Relaxed structures from a DFT study of Zr on Al's site at the antiphase boundary on (111) in Al3Sc (Pm-3m)

They can include metastable forms and reference structures, such as a clean host or a free molecule. Learned potentials proposed many of the starting structures, and made any amorphous part.

A guest at one site (Al89Sc30Zr), relaxed in r2SCAN:
120
Lattice="8.6692 -5.0052 0 0 10.0104 0 -1.3245 -0.7647 23.8138" pbc="T T T"
Sc 5.725 -3.374 1.196
Al 1.39 -0.87 1.201
Al 4.28 -0.87 1.2
Al 7.17 -0.872 1.198
Al -0.055 1.632 1.2
Sc 2.835 1.633 1.198
Al 5.725 1.631 1.2
Al 1.39 4.135 1.199
Al 4.28 4.136 1.199
Al 7.17 4.135 1.201
Sc -0.055 6.638 1.194
Al 2.833 6.638 1.202
Sc -0.055 3.304 3.544
Sc 5.726 3.302 3.548
Al 7.165 -4.202 3.564
Sc 2.838 -1.7 3.552
Al 5.726 -1.706 3.56
Al 1.392 0.803 3.561
Al 4.28 0.802 3.562
Al 7.176 0.803 3.557
Al 2.835 3.306 3.562
Al 1.387 5.812 3.561
Al 4.284 5.809 3.562
Al -0.054 8.308 3.561
Al 4.285 -2.525 5.919
Al 7.179 -2.53 5.917
Sc -0.053 -0.03 5.932
Al 2.845 -0.034 5.923
Sc 5.736 -0.035 5.916
Al 1.388 2.483 5.904
Al 4.299 2.478 5.92
Al 7.17 2.474 5.915
Al -0.048 4.976 5.915
Sc 2.84 4.985 5.932
Al 5.728 4.976 5.913
Al 1.402 7.487 5.919
Sc 5.729 -3.372 8.296
Al 1.392 -0.85 8.291
Al 4.302 -0.828 8.316
Al 7.159 -0.846 8.291
Al -0.066 1.641 8.292
Al 5.721 1.639 8.298
Sc 2.798 1.676 8.258
Al 7.186 4.147 8.275
Al 1.403 4.177 8.283
Al 4.27 4.156 8.283
Sc -0.036 6.658 8.283
Al 2.842 6.661 8.288
Sc 2.834 -1.708 10.599
Sc -0.031 3.33 10.554
Sc 5.77 3.381 10.566
Al 1.358 0.787 10.702
Al 7.19 0.824 10.699
Al 4.297 5.846 10.726
Al 7.198 -4.161 10.767
Al 5.766 -1.682 10.788
Zr 4.269 0.875 10.812
Al 2.866 3.399 10.752
Al 1.396 5.826 10.765
Al -0.04 8.329 10.768
Al 4.371 -2.452 13.085
Al 2.882 0.006 13.148
Al 5.807 0.004 13.133
Al 1.498 2.518 13.051
Al 7.216 2.507 13.067
Al 0.003 5.02 13.084
Al 5.823 5.041 13.085
Al 2.905 5.056 13.106
Al 0.038 -0.001 13.156
Sc 7.292 -2.509 13.294
Sc 4.354 2.558 13.32
Sc 1.445 7.511 13.298
Sc 1.498 4.188 15.527
Al 5.823 -3.33 15.572
Al 1.494 -0.812 15.572
Sc 4.385 -0.834 15.602
Al 7.276 -0.814 15.563
Al 0.066 1.675 15.569
Al 2.934 1.669 15.586
Al 5.833 1.669 15.568
Al 4.387 4.206 15.59
Sc 7.269 4.184 15.553
Al 0.03 6.679 15.572
Al 2.945 6.688 15.566
Al 7.281 -4.145 17.932
Al 2.933 -1.655 17.939
Al 5.841 -1.651 17.946
Sc 1.501 0.852 17.933
Al 4.391 0.86 17.941
Sc 7.279 0.852 17.924
Al 0.054 3.353 17.927
Al 2.944 3.362 17.934
Al 5.825 3.353 17.933
Al 1.498 5.863 17.928
Sc 4.392 5.865 17.927
Al 0.05 8.36 17.937
Al 4.395 -2.477 20.296
Sc 7.287 -2.476 20.308
Al 0.056 0.025 20.295
Al 2.955 0.024 20.294
Al 5.837 0.024 20.296
Al 1.506 2.534 20.29
Sc 4.395 2.529 20.305
Al 7.284 2.53 20.291
Al 0.066 5.03 20.286
Al 2.946 5.029 20.291
Al 5.844 5.028 20.289
Sc 1.503 7.535 20.307
Al 5.842 -3.307 22.654
Al 1.508 -0.803 22.653
Sc 4.398 -0.805 22.658
Al 7.288 -0.805 22.652
Al 0.062 1.699 22.653
Al 2.953 1.698 22.654
Al 5.841 1.698 22.655
Sc 1.507 4.202 22.654
Al 4.396 4.201 22.652
Sc 7.287 4.201 22.656
Al 0.063 6.704 22.654
Al 2.952 6.704 22.654

A guest at one site (Al89Sc30Zr), relaxed in r2SCAN:
120
Lattice="8.6692 -5.0052 0 0 10.0104 0 -1.3245 -0.7647 23.8138" pbc="T T T"
Sc 5.717 -3.373 1.195
Al 1.382 -0.87 1.2
Al 4.273 -0.869 1.199
Al 7.163 -0.872 1.199
Al -0.063 1.632 1.2
Sc 2.829 1.633 1.198
Al 5.717 1.632 1.198
Al 1.383 4.135 1.199
Al 4.272 4.135 1.198
Al 7.162 4.135 1.199
Sc -0.063 6.637 1.195
Al 2.827 6.64 1.199
Sc 5.716 3.3 3.548
Al 7.16 -4.207 3.564
Sc 2.826 -1.702 3.554
Al 5.719 -1.71 3.566
Al 1.384 0.799 3.566
Al 4.272 0.797 3.565
Al 7.168 0.8 3.563
Sc -0.061 3.298 3.554
Al 2.826 3.301 3.565
Al 1.378 5.808 3.566
Al 4.277 5.808 3.563
Al -0.064 8.304 3.564
Al 4.276 -2.539 5.916
Al 7.176 -2.536 5.927
Sc -0.063 -0.036 5.935
Al 2.826 -0.042 5.936
Sc 5.721 -0.039 5.932
Al 1.377 2.469 5.936
Al 4.285 2.474 5.924
Al 7.165 2.47 5.921
Al -0.061 4.973 5.916
Sc 2.827 4.974 5.932
Al 5.721 4.97 5.921
Al 1.391 7.483 5.927
Sc 5.715 -3.366 8.292
Al 4.292 -0.861 8.287
Al 7.162 -0.872 8.28
Al 5.732 1.63 8.291
Sc 2.863 1.653 8.279
Al 1.4 4.147 8.287
Al 4.278 4.15 8.291
Al 7.19 4.151 8.296
Sc -0.058 6.632 8.292
Al 2.826 6.638 8.28
Al 1.373 -0.84 8.356
Al -0.041 1.609 8.356
Sc 2.897 -1.762 10.582
Sc 5.75 3.32 10.563
Sc -0.077 3.39 10.582
Al 4.343 0.769 10.739
Al 7.172 0.841 10.705
Al 2.838 3.377 10.739
Al 4.314 5.791 10.705
Al 7.196 -4.175 10.777
Al 5.753 -1.696 10.768
Al 1.408 5.831 10.768
Al -0.018 8.319 10.777
Zr 1.438 0.83 10.952
Al 4.393 -2.519 13.091
Al 2.978 -0.037 13.143
Al 5.849 0.011 13.113
Al 7.241 2.52 13.088
Al 1.457 2.598 13.143
Al 5.803 5.011 13.088
Al 0.015 5.064 13.091
Al 2.934 5.059 13.113
Al 0.022 0.013 13.218
Sc 4.319 2.494 13.227
Sc 7.296 -2.504 13.278
Sc 1.48 7.571 13.278
Sc 4.397 -0.808 15.544
Al 5.837 1.701 15.537
Sc 1.499 4.212 15.544
Al 4.391 4.205 15.537
Sc 7.281 4.204 15.55
Al 5.818 -3.317 15.552
Al 1.507 -0.797 15.582
Al 7.278 -0.793 15.553
Al 0.063 1.704 15.582
Al 2.937 1.696 15.575
Al 0.037 6.697 15.552
Al 2.952 6.7 15.553
Al 7.28 -4.137 17.926
Al 2.942 -1.641 17.925
Al 5.838 -1.637 17.921
Sc 1.504 0.868 17.94
Al 4.392 0.869 17.922
Sc 7.28 0.868 17.913
Al 0.05 3.368 17.925
Al 2.948 3.369 17.922
Al 5.826 3.364 17.91
Al 1.501 5.874 17.921
Sc 4.392 5.871 17.913
Al 0.057 8.374 17.926
Al 4.393 -2.468 20.281
Sc 7.283 -2.47 20.296
Al 0.054 0.031 20.29
Al 2.952 0.033 20.286
Al 5.836 0.032 20.283
Al 1.504 2.54 20.286
Sc 4.392 2.536 20.294
Al 7.282 2.538 20.283
Al 0.06 5.038 20.281
Al 2.946 5.038 20.283
Al 5.839 5.037 20.283
Sc 1.503 7.542 20.296
Al 5.837 -3.305 22.649
Sc 4.394 -0.802 22.65
Al 7.283 -0.802 22.649
Al 5.837 1.701 22.648
Sc 1.502 4.206 22.65
Al 4.391 4.204 22.648
Al 0.057 6.707 22.649
Al 2.947 6.708 22.649
Al 1.503 -0.802 22.651
Al 0.057 1.703 22.651
Al 2.948 1.702 22.65
Sc 7.28 4.203 22.651

A guest at one site (Al89Sc30Zr), relaxed in r2SCAN:
120
Lattice="8.6692 -5.0052 0 0 10.0104 0 -1.3245 -0.7647 23.8138" pbc="T T T"
Sc 5.709 -3.365 1.19
Al 8.597 -3.365 1.191
Al 1.374 -0.861 1.187
Al 4.266 -0.86 1.192
Al 7.153 -0.862 1.187
Sc 2.819 1.639 1.19
Al 5.708 1.642 1.194
Sc 8.595 1.643 1.184
Al 1.371 4.143 1.189
Al 4.265 4.142 1.191
Al 7.153 4.145 1.195
Al 2.817 6.652 1.189
Sc 2.814 -1.683 3.536
Al 5.703 -1.685 3.547
Al 1.367 0.811 3.545
Al 7.14 0.817 3.547
Sc -0.08 3.31 3.538
Al 2.816 3.31 3.549
Sc 5.699 3.318 3.549
Al 1.351 5.829 3.531
Al 4.264 5.82 3.546
Al -0.083 8.323 3.55
Al 7.135 -4.191 3.564
Al 4.25 0.824 3.567
Al 4.27 -2.517 5.895
Al 7.155 -2.515 5.915
Sc -0.077 -0.01 5.92
Al 2.813 -0.01 5.915
Sc 5.7 -0.017 5.926
Al 1.377 2.479 5.894
Al 7.136 2.495 5.921
Al -0.104 4.996 5.898
Sc 2.76 5.021 5.855
Al 1.352 7.519 5.897
Al 4.268 2.534 5.98
Al 5.676 4.974 5.979
Al 1.283 4.124 8.173
Al 2.798 6.777 8.17
Sc 5.735 -3.264 8.323
Al 1.342 -0.847 8.292
Al 4.282 -0.806 8.277
Al 7.15 -0.82 8.291
Al -0.084 1.633 8.278
Sc 2.776 1.619 8.325
Al 5.687 1.697 8.298
Al 7.114 4.163 8.293
Sc -0.071 6.661 8.286
Zr 4.109 4.293 8.49
Sc 2.887 -1.697 10.541
Sc -0.001 3.295 10.549
Al 1.413 0.783 10.747
Al 7.225 0.786 10.719
Sc 5.792 3.27 10.678
Al 1.497 5.766 10.723
Al 7.237 -4.22 10.773
Al 5.772 -1.66 10.791
Al 4.331 0.805 10.792
Al 0 8.297 10.765
Al 2.907 3.248 10.893
Al 4.386 5.842 10.904
Al 4.396 -2.478 13.112
Al 0.079 -0.007 13.142
Al 2.957 -0.014 13.089
Al 5.855 -0.005 13.14
Al 1.503 2.501 13.112
Al 7.306 2.473 13.109
Al 0.088 4.98 13.068
Al 5.849 4.983 13.134
Al 2.965 4.972 13.205
Sc 7.289 -2.511 13.275
Sc 4.415 2.478 13.343
Sc 1.526 7.488 13.254
Al 1.519 -0.823 15.549
Al 5.837 -3.33 15.562
Sc 4.405 -0.819 15.561
Al 7.301 -0.816 15.552
Al 0.075 1.676 15.563
Al 2.948 1.666 15.583
Al 5.864 1.672 15.585
Sc 1.516 4.176 15.572
Al 4.409 4.191 15.584
Sc 7.296 4.182 15.557
Al 0.066 6.675 15.551
Al 2.971 6.681 15.559
Al 7.291 -4.15 17.929
Al 2.949 -1.653 17.927
Al 5.849 -1.648 17.931
Sc 1.511 0.851 17.918
Al 4.405 0.853 17.939
Sc 7.299 0.852 17.917
Al 0.058 3.35 17.927
Al 2.961 3.355 17.939
Al 5.842 3.353 17.935
Al 1.515 5.862 17.93
Sc 4.403 5.863 17.921
Al 0.071 8.36 17.926
Al 4.398 -2.469 20.284
Sc 7.288 -2.474 20.298
Al 0.06 0.026 20.287
Al 2.957 0.027 20.283
Al 5.84 0.027 20.285
Al 1.509 2.533 20.284
Sc 4.398 2.532 20.304
Al 7.289 2.534 20.282
Al 0.067 5.032 20.283
Al 2.951 5.031 20.288
Al 5.846 5.031 20.284
Sc 1.509 7.537 20.297
Al 5.835 -3.3 22.647
Al 1.5 -0.8 22.646
Sc 4.39 -0.797 22.645
Al 7.28 -0.8 22.644
Al 0.053 1.704 22.647
Al 2.945 1.703 22.647
Al 5.833 1.704 22.647
Sc 1.499 4.207 22.648
Al 4.39 4.205 22.647
Sc 7.279 4.206 22.645
Al 0.056 6.709 22.642
Al 2.945 6.712 22.645

A guest at one site (Al89Sc30Zr, net moment 0.9 μB), relaxed in r2SCAN:
120
Lattice="8.6692 -5.0052 0 0 10.0104 0 -1.3245 -0.7647 23.8138" pbc="T T T"
Sc 5.679 -3.299 1.201
Al 1.39 -0.876 1.197
Al 7.165 -0.868 1.203
Al 4.263 -0.848 1.205
Al -0.064 1.642 1.197
Sc 2.831 1.635 1.201
Al 5.726 1.632 1.205
Al 1.397 4.116 1.205
Al 4.276 4.143 1.205
Zr 7.171 4.14 1.207
Sc -0.018 6.567 1.201
Al 2.831 6.639 1.203
Al 7.157 -4.206 3.583
Sc 2.848 -1.714 3.569
Al 5.725 -1.704 3.595
Al 1.366 0.789 3.563
Al 4.259 0.789 3.581
Al 7.171 0.818 3.576
Sc -0.061 3.323 3.569
Al 2.813 3.294 3.581
Sc 5.672 3.275 3.636
Al 1.387 5.81 3.595
Al 4.294 5.801 3.576
Al -0.064 8.301 3.583
Al 4.28 -2.531 5.948
Al 7.176 -2.531 5.941
Al 2.835 -0.035 5.941
Al 1.388 2.473 5.941
Al -0.052 4.973 5.948
Al 1.396 7.48 5.941
Sc -0.047 -0.027 5.972
Sc 5.726 -0.03 5.954
Al 4.275 2.468 5.969
Al 7.18 2.472 5.956
Sc 2.837 4.974 5.954
Al 5.731 4.982 5.956
Sc 5.727 -3.367 8.321
Al 1.386 -0.863 8.317
Al 4.294 -0.859 8.312
Al 7.162 -0.862 8.314
Al -0.054 1.631 8.317
Sc 2.833 1.636 8.322
Al 5.722 1.625 8.319
Al 1.403 4.148 8.312
Al 4.268 4.143 8.319
Al 7.187 4.149 8.321
Sc -0.052 6.643 8.321
Al 2.834 6.633 8.314
Sc 2.849 -1.692 10.587
Sc -0.041 3.314 10.587
Sc 5.741 3.315 10.585
Al 1.398 0.807 10.724
Al 7.177 0.808 10.732
Al 4.288 5.812 10.732
Al 7.189 -4.189 10.781
Al 5.744 -1.692 10.778
Al 4.298 0.816 10.781
Al 2.856 3.314 10.781
Al 1.406 5.821 10.778
Al -0.033 8.32 10.781
Al 4.371 -2.481 13.08
Al 0.046 0.026 13.127
Al 2.927 0.019 13.079
Al 5.827 0.028 13.131
Al 1.48 2.525 13.079
Al 7.26 2.526 13.081
Al 0.037 5.026 13.08
Al 2.938 5.032 13.131
Al 5.817 5.024 13.081
Sc 7.264 -2.478 13.279
Sc 4.373 2.525 13.28
Sc 1.486 7.53 13.279
Al 5.822 -3.315 15.548
Al 1.503 -0.797 15.547
Sc 4.393 -0.803 15.535
Al 7.284 -0.795 15.548
Al 0.062 1.7 15.547
Al 2.929 1.691 15.547
Al 5.844 1.698 15.546
Sc 1.502 4.206 15.535
Al 4.393 4.212 15.546
Sc 7.279 4.203 15.54
Al 0.04 6.699 15.548
Al 2.954 6.705 15.548
Al 7.281 -4.134 17.911
Al 2.938 -1.642 17.91
Al 5.837 -1.639 17.915
Sc 1.504 0.868 17.896
Al 4.389 0.864 17.912
Sc 7.279 0.864 17.9
Al 0.047 3.365 17.91
Al 2.943 3.369 17.912
Al 5.825 3.363 17.904
Al 1.499 5.875 17.915
Sc 4.388 5.872 17.9
Al 0.061 8.373 17.911
Al 4.389 -2.467 20.266
Sc 7.28 -2.472 20.29
Al 0.068 0.039 20.25
Al 2.951 0.031 20.27
Al 5.835 0.032 20.279
Al 1.502 2.54 20.27
Sc 4.383 2.531 20.273
Al 7.275 2.531 20.259
Al 0.058 5.034 20.266
Al 2.945 5.038 20.279
Al 5.83 5.034 20.259
Sc 1.499 7.54 20.29
Al 5.836 -3.318 22.645
Al 1.521 -0.795 22.643
Sc 4.393 -0.823 22.641
Al 7.277 -0.805 22.631
Al 0.072 1.714 22.643
Al 5.84 1.705 22.646
Sc 1.484 4.216 22.641
Al 4.397 4.204 22.646
Sc 7.332 4.233 22.571
Al 0.044 6.713 22.645
Al 2.941 6.705 22.631
Al 2.969 1.714 22.656

A guest at one site (Al89Sc30Zr), relaxed in r2SCAN:
120
Lattice="8.6692 -5.0052 0 0 10.0104 0 -1.3245 -0.7647 23.8138" pbc="T T T"
Sc 5.76 -3.297 1.202
Al 4.274 -0.869 1.204
Al 7.176 -0.848 1.204
Al -0.061 1.634 1.203
Sc 2.787 1.559 1.201
Al 5.71 1.635 1.21
Al 1.378 4.128 1.198
Zr 4.268 4.14 1.205
Al 7.161 4.143 1.209
Sc -0.062 6.639 1.201
Al 2.834 6.646 1.196
Al 1.372 9.121 1.203
Al 7.142 -4.208 3.581
Sc 2.825 -1.684 3.568
Al 5.71 -1.704 3.595
Al 1.378 0.803 3.591
Al 4.265 0.814 3.579
Al 7.177 0.79 3.578
Sc -0.084 3.292 3.569
Al 2.829 3.294 3.582
Sc 5.764 3.274 3.639
Al 1.401 5.792 3.565
Al 4.282 5.805 3.579
Al -0.047 8.296 3.58
Al 4.27 -2.537 5.938
Al 2.821 -0.036 5.948
Al 1.381 2.471 5.938
Al -0.066 4.971 5.942
Al 1.391 7.482 5.947
Al 7.167 -2.527 5.952
Sc -0.069 -0.032 5.953
Sc 5.709 -0.031 5.953
Al 4.266 2.478 5.961
Al 7.172 2.462 5.963
Sc 2.817 4.977 5.973
Al 5.707 4.981 5.956
Sc 5.715 -3.367 8.32
Al 1.378 -0.867 8.312
Al 4.286 -0.857 8.312
Al 7.155 -0.866 8.312
Al -0.067 1.629 8.313
Sc 2.824 1.637 8.319
Al 5.714 1.623 8.317
Al 1.394 4.149 8.314
Al 4.26 4.142 8.321
Al 7.182 4.149 8.314
Sc -0.062 6.641 8.324
Al 2.822 6.635 8.318
Sc 2.849 -1.692 10.588
Sc -0.042 3.313 10.586
Sc 5.739 3.314 10.583
Al 1.393 0.805 10.727
Al 7.173 0.804 10.73
Al 4.284 5.813 10.73
Al 7.184 -4.189 10.78
Al 5.743 -1.692 10.777
Al 4.295 0.816 10.78
Al 2.853 3.313 10.78
Al 1.402 5.822 10.778
Al -0.037 8.32 10.78
Al 4.37 -2.479 13.079
Al 0.047 0.027 13.131
Al 2.929 0.019 13.081
Al 5.828 0.026 13.13
Al 1.481 2.525 13.079
Al 7.26 2.529 13.081
Al 0.039 5.023 13.08
Al 2.939 5.035 13.131
Al 5.818 5.024 13.082
Sc 7.264 -2.48 13.277
Sc 4.375 2.525 13.276
Sc 1.483 7.532 13.277
Al 1.508 -0.794 15.548
Sc 4.396 -0.801 15.537
Al 7.288 -0.795 15.546
Al 0.07 1.699 15.546
Al 2.936 1.692 15.547
Al 5.85 1.7 15.544
Sc 1.506 4.204 15.539
Al 4.399 4.214 15.544
Sc 7.288 4.206 15.538
Al 0.048 6.698 15.549
Al 2.959 6.704 15.544
Al 5.827 -3.312 15.55
Al 7.291 -4.134 17.914
Al 2.945 -1.642 17.911
Al 5.844 -1.635 17.915
Sc 1.513 0.865 17.901
Al 4.4 0.866 17.912
Sc 7.287 0.869 17.896
Al 0.052 3.364 17.907
Al 2.958 3.368 17.908
Al 5.84 3.366 17.908
Al 1.508 5.877 17.912
Sc 4.403 5.872 17.901
Al 0.064 8.376 17.916
Al 0.058 5.044 20.247
Al 4.406 -2.467 20.266
Sc 7.297 -2.469 20.292
Al 0.068 0.03 20.268
Al 2.959 0.033 20.276
Al 5.841 0.03 20.273
Al 1.519 2.532 20.258
Sc 4.409 2.533 20.273
Al 7.292 2.542 20.27
Al 2.965 5.035 20.261
Al 5.848 5.039 20.274
Sc 1.516 7.538 20.291
Al 5.848 -3.306 22.631
Al 1.512 -0.804 22.631
Sc 4.397 -0.822 22.643
Al 7.269 -0.795 22.645
Al 0.076 1.707 22.647
Al 2.947 1.704 22.647
Sc 1.457 4.233 22.569
Al 4.393 4.207 22.647
Sc 7.306 4.215 22.64
Al 0.048 6.719 22.643
Al 2.954 6.692 22.646
Al 5.818 1.718 22.659
